Relaxed crystal structures

Lu2CuPS2 (R3m), relaxed in r2SCAN:
{"group": "R3m", "cell": {"a": 3.868, "c": 27.756}, "sites": [["S", "3a", 0, 0, 0], ["Lu", "3a", 0, 0, 0.3904], ["P", "3a", 0, 0, 0.78], ["Lu", "3a", 0, 0, 0.1741], ["S", "3a", 0, 0, 0.5571], ["Cu", "3a", 0, 0, 0.639]]}

Lu2CuPS2 (C2/m), relaxed in r2SCAN:
{"group": "C2/m", "cell": {"a": 6.657, "b": 11.678, "c": 18.867, "beta": 97.14}, "sites": [["Lu", "4g", 0, 0.3413, 0], ["S", "4i", 0.3519, 0, 0.0818], ["S", "8j", 0.3579, 0.3167, 0.0825], ["Lu", "8j", 0.7126, 0.3369, 0.1653], ["S", "4i", 0.0859, 0, 0.2477], ["S", "8j", 0.0704, 0.3258, 0.2482], ["Lu", "4i", 0.4442, 0, 0.3395], ["Lu", "8j", 0.4401, 0.3336, 0.3397], ["P", "4i", 0.8035, 0, 0.4177], ["P", "8j", 0.8034, 0.3335, 0.4175], ["Cu", "4i", 0.1509, 0, 0.4544], ["Cu", "8j", 0.1514, 0.3334, 0.455]]}

Lu2CuPS2 (C2), relaxed in r2SCAN:
{"group": "C2", "cell": {"a": 6.722, "b": 11.571, "c": 18.904, "beta": 96.58}, "sites": [["Lu", "2a", 0, -0.003, 0], ["Lu", "2a", 0, 0.6572, 0], ["S", "4c", 0.3435, 0.0021, 0.0822], ["S", "4c", 0.3842, 0.3222, 0.0827], ["S", "4c", 0.3604, 0.6629, 0.0824], ["Lu", "4c", 0.7258, 0.3323, 0.1649], ["Lu", "4c", 0.7131, 0.6646, 0.1641], ["P", "4c", 0.0913, -0.0021, 0.2487], ["S", "4c", 0.0825, 0.3283, 0.249], ["S", "4c", 0.0802, 0.6693, 0.2493], ["Lu", "4c", 0.4417, -0.0008, 0.335], ["Lu", "4c", 0.4539, 0.3328, 0.3352], ["Lu", "4c", 0.4521, 0.6637, 0.3352], ["S", "4c", 0.8089, -0.0016, 0.4155], ["P", "4c", 0.8086, 0.3316, 0.4167], ["P", "4c", 0.8081, 0.6656, 0.4167], ["Cu", "4c", 0.1724, -0.0015, 0.4553], ["Cu", "4c", 0.1443, 0.3224, 0.4572], ["Cu", "4c", 0.1444, 0.6745, 0.4573]]}
